Relaxed structures: InP0.9375Sb0.0625/CdS0.875Te0.125 on InP0.9375Sb0.0625(110)

Each layer is strained to the substrate's lattice, and an alloy is one quasirandom cell.

Bulk CdS0.875Te0.125, strained in its (110) plane (16 Cd, 14 S and 2 Te atoms), relaxed in r2SCAN+rVV10:
32
Lattice="8.3792 0 0 0 11.85 0 0 0 8.4334" pbc="T T T"
Cd 0.01 0.005 1.063
S 2.074 4.484 1.091
S 6.306 4.481 1.089
Cd 0.012 5.93 1.065
Cd 4.178 5.886 1.051
S 2.062 10.317 1.077
S 6.325 10.326 1.078
Cd 4.191 11.705 1.198
Cd 6.29 8.702 3.02
S 0.023 1.524 3.131
S 4.172 1.541 3.115
S 4.151 7.345 3.141
S 0.037 7.355 3.142
Cd 2.09 3.008 3.151
Cd 6.295 2.972 3.165
Cd 2.083 8.851 3.16
Cd 4.032 0.005 5.111
S 2.073 4.497 5.233
S 6.307 4.491 5.234
Cd 0.142 0.153 5.274
Cd 4.192 5.929 5.273
Cd 8.376 5.973 5.26
S 2.047 10.303 5.253
Te 6.317 10.319 5.254
S 0.024 1.518 7.419
Te 4.173 1.519 7.412
Cd 6.43 3.116 7.372
Cd 1.955 3.156 7.384
S 0.035 7.361 7.401
S 4.152 7.35 7.401
Cd 2.098 8.886 7.388
Cd 6.277 8.743 7.527

A superlattice of the two layers (32 Cd, 32 In, 30 P, 28 S, 2 Sb and 4 Te atoms), relaxed in r2SCAN:
128
Lattice="8.3792 0 0 0 11.85 0 0 0 33.6284" pbc="T T T"
In 0.006 0.016 1.13
P 2.07 4.548 1.054
P 6.308 4.557 1.078
In 4.171 5.928 1.113
P 2.079 10.393 1.076
P 6.303 10.4 1.055
In 0.018 5.981 1.171
In 4.188 11.782 1.264
P 0.019 1.623 3.12
In 2.092 3.107 3.126
P 4.162 7.471 3.137
In 6.288 8.871 3.057
P 4.168 1.624 3.171
In 6.285 3.074 3.155
P 0.027 7.485 3.198
In 2.09 8.989 3.19
In 0.12 0.216 5.25
In 4.062 0.232 5.297
P 2.098 4.532 5.26
P 6.281 4.531 5.266
In 4.19 6.013 5.25
In 8.378 5.996 5.278
P 2.097 10.476 5.279
Sb 6.274 10.474 5.273
P 0.019 1.617 7.375
P 4.169 1.627 7.407
In 2.092 3.096 7.378
In 6.285 3.065 7.362
P 0.027 7.465 7.375
P 4.161 7.464 7.364
In 2.093 8.986 7.366
In 6.284 8.866 7.485
In 0.003 0.092 9.44
In 0.016 5.991 9.447
In 4.171 5.989 9.439
In 4.185 0.086 9.45
P 2.092 4.546 9.451
P 6.285 4.544 9.451
P 2.093 10.465 9.453
P 6.285 10.463 9.458
In 6.284 8.872 11.436
P 0.019 1.614 11.505
P 4.17 1.619 11.499
In 2.093 3.093 11.522
In 6.285 3.065 11.54
P 0.026 7.47 11.513
P 4.162 7.467 11.512
In 2.094 8.986 11.54
In 0.125 0.219 13.632
In 4.062 0.219 13.612
P 6.285 4.548 13.632
P 2.093 4.551 13.63
In -0.001 6.025 13.621
In 4.19 6.024 13.627
P 2.094 10.466 13.64
Sb 6.283 10.473 13.66
In 6.287 2.981 15.648
P 4.165 1.592 15.73
In 2.092 3.03 15.679
In 2.095 8.903 15.67
P 0.023 1.582 15.767
P 0.033 7.415 15.751
P 4.157 7.413 15.762
In 6.285 8.774 15.802
Cd 0.013 5.832 17.711
Cd 4.175 5.854 17.745
Cd 4.191 11.832 17.679
S 2.098 4.361 17.825
S 6.28 4.35 17.805
S 2.097 10.304 17.804
S 6.285 10.3 17.825
Cd 0.004 11.842 17.752
Cd 6.287 8.598 19.733
S 4.173 1.435 19.802
S 0.037 7.238 19.835
S 0.023 1.419 19.905
Cd 2.092 2.893 19.914
Cd 6.292 2.86 19.918
S 4.149 7.24 19.892
Cd 2.085 8.751 19.859
Cd 4.037 11.737 21.788
Cd 0.145 0.047 22.043
S 2.07 4.407 21.97
S 6.312 4.401 21.966
Cd 4.193 5.835 22.026
Cd 8.377 5.899 21.986
S 2.047 10.191 21.967
Te 6.326 10.21 21.97
Te 4.176 1.399 24.107
Cd 6.423 3.015 24.105
Cd 1.97 3.053 24.119
S 0.036 7.263 24.145
Cd 2.101 8.792 24.119
S 0.026 1.422 24.177
S 4.153 7.252 24.157
Cd 6.278 8.651 24.252
Cd 0.013 5.829 26.247
Cd 4.18 5.784 26.242
S 2.067 10.219 26.25
S 6.325 10.229 26.244
S 2.076 4.379 26.263
S 6.307 4.374 26.262
Cd 0.013 11.759 26.256
Cd 4.194 11.622 26.36
Cd 6.292 8.594 28.176
S 0.024 1.424 28.331
S 4.171 1.438 28.3
Cd 2.089 2.914 28.333
Cd 6.295 2.875 28.349
S 0.04 7.246 28.336
S 4.151 7.239 28.337
Cd 2.084 8.75 28.333
Cd 4.034 11.733 30.288
S 2.069 4.399 30.417
S 6.312 4.393 30.418
S 2.044 10.196 30.433
Te 6.32 10.207 30.407
Cd 0.138 0.042 30.471
Cd 4.193 5.821 30.474
Cd 8.377 5.884 30.477
S 0.019 1.44 32.614
Te 4.183 1.477 32.556
Cd 1.949 3.129 32.627
Cd 6.443 3.12 32.636
S 0.027 7.314 32.624
S 4.156 7.297 32.593
Cd 2.101 8.893 32.654
Cd 6.27 8.76 32.769
